Relaxed surfaces of Rb2K2In2O3 (P-1)

Miller indices refer to the conventional cell with roughly a = 6.2 Å, b = 6.5 Å, c = 6.1 Å, alpha = 95.2°, beta = 98.2°, gamma = 114.3°. A slab's termination, or an adsorbate's site, needn't be the most stable one. Unless it was free, the lattice is the bulk crystal's, which may come from another functional.

A (010) slab (6 In, 6 K, 9 O and 6 Rb atoms), relaxed in r2SCAN+rVV10:
27
Lattice="6.1497 0 0 -0.76 6.1933 0 0 0 32.8311" pbc="T T F"
Rb 3.908 4.153 8.093
In 0.761 2.861 9.639
K 3.694 1.012 9.922
O 1.973 4.673 9.871
O 4.992 3.43 10.575
K 0.061 5.873 11.204
O 1.93 2.15 11.383
In 3.111 4.007 11.599
Rb 0.119 3.02 13.269
Rb 3.299 1.149 13.766
In 0.336 0.159 15.475
O 1.483 2.036 15.633
K 2.612 4.52 15.706
O 4.591 0.77 16.416
K -0.34 3.213 17.126
O 0.789 5.696 17.198
In 2.696 1.38 17.356
Rb 5.883 0.39 19.065
Rb 2.153 4.712 19.563
In 5.311 3.725 21.232
O 0.342 5.582 21.448
K 2.212 1.859 21.627
O 3.43 4.302 22.256
K 5.488 0.527 22.909
O 0.299 3.06 22.96
In 1.511 4.871 23.192
Rb 4.514 3.58 24.738

A (100) slab (6 In, 6 K, 9 O and 6 Rb atoms), relaxed in r2SCAN+rVV10:
27
Lattice="6.1497 0 0 0.3994 6.4039 0 0 0 32.1136" pbc="T T F"
K 4.285 2.111 8.112
In 1.169 3.189 9.468
O 2.443 1.424 9.722
Rb 4.008 5.267 9.67
O 5.408 2.658 10.429
Rb 0.517 0.039 11.097
O 2.296 3.937 11.239
In 3.526 2.113 11.47
K 0.485 3.028 12.937
K 3.404 4.916 13.572
In 0.378 5.838 15.102
O 1.589 4.001 15.241
Rb 2.953 1.455 15.343
O 4.63 5.245 16.057
Rb 5.907 2.632 16.77
O 1.122 0.086 16.873
In 2.732 4.653 17.012
K 5.855 5.575 18.542
K 2.225 1.059 19.176
In 5.334 1.974 20.643
O 0.414 0.15 20.875
Rb 2.194 4.047 21.017
O 3.452 1.429 21.684
O 0.267 2.663 22.392
Rb 5.252 5.224 22.444
In 1.541 0.898 22.646
K 4.575 1.976 24.002

A (011) slab (6 In, 6 K, 9 O and 6 Rb atoms), relaxed in r2SCAN+rVV10:
27
Lattice="6.2397 0 0 -1.894 8.9617 0 0 0 26.8175" pbc="T T F"
K 2.053 5.158 7.954
Rb 5.673 0.77 8.301
O 3.395 7.181 8.742
In 4.962 5.948 9.081
O 3.779 4.298 9.775
In 2.884 2.351 9.956
Rb 1.567 7.848 10.555
O 4.562 1.333 10.955
K -0.242 3.507 11.063
K 0.649 0.325 11.866
O 2.057 2.535 12.003
Rb 2.958 5.131 12.279
In 3.751 1.595 12.99
O 0.954 8.619 13.409
In 0.05 6.681 13.828
Rb 0.843 3.144 14.539
O 1.744 5.741 14.814
K 3.153 7.951 14.952
K 4.043 4.768 15.754
O -0.761 6.943 15.863
Rb 2.235 0.428 16.263
In 0.918 5.925 16.862
O 0.022 3.977 17.043
In 5.079 2.328 17.736
O 0.406 1.095 18.076
Rb 4.368 7.506 18.516
K 1.749 3.118 18.863

A (010) slab (8 In, 8 K, 12 O and 8 Rb atoms), relaxed in r2SCAN+rVV10 with the first 16 atoms held:
36
Lattice="6.1497 0 0 -0.76 6.1933 0 0 0 38.6324" pbc="T T F"
In 0.344 0.149 15.454
O 1.486 2.06 15.62
K 2.62 4.537 15.709
O 4.591 0.77 16.416
K -0.348 3.195 17.122
O 0.786 5.672 17.211
In 2.688 1.39 17.377
Rb 5.87 0.344 19.08
Rb 2.152 4.677 19.553
In 5.334 3.63 21.255
O 0.327 5.542 21.421
K 2.221 1.825 21.511
O 3.431 4.251 22.217
K 5.402 0.483 22.923
O 0.386 2.96 23.012
In 1.529 4.872 23.179
Rb 3.923 4.165 8.091
In 0.775 2.872 9.636
K 3.708 1.022 9.926
O 1.985 4.685 9.868
O 5.005 3.443 10.572
K 0.074 5.885 11.204
O 1.943 2.162 11.38
In 3.124 4.02 11.595
Rb 0.134 3.036 13.267
Rb 3.309 1.17 13.771
Rb 4.714 3.851 24.861
Rb 1.738 1.985 25.365
In 4.898 1 27.037
O -0.07 2.858 27.252
K 1.039 5.329 27.429
O 3.017 1.577 28.06
K 4.314 3.998 28.706
O 6.037 0.335 28.764
In 1.098 2.148 28.997
Rb 4.099 0.855 30.541
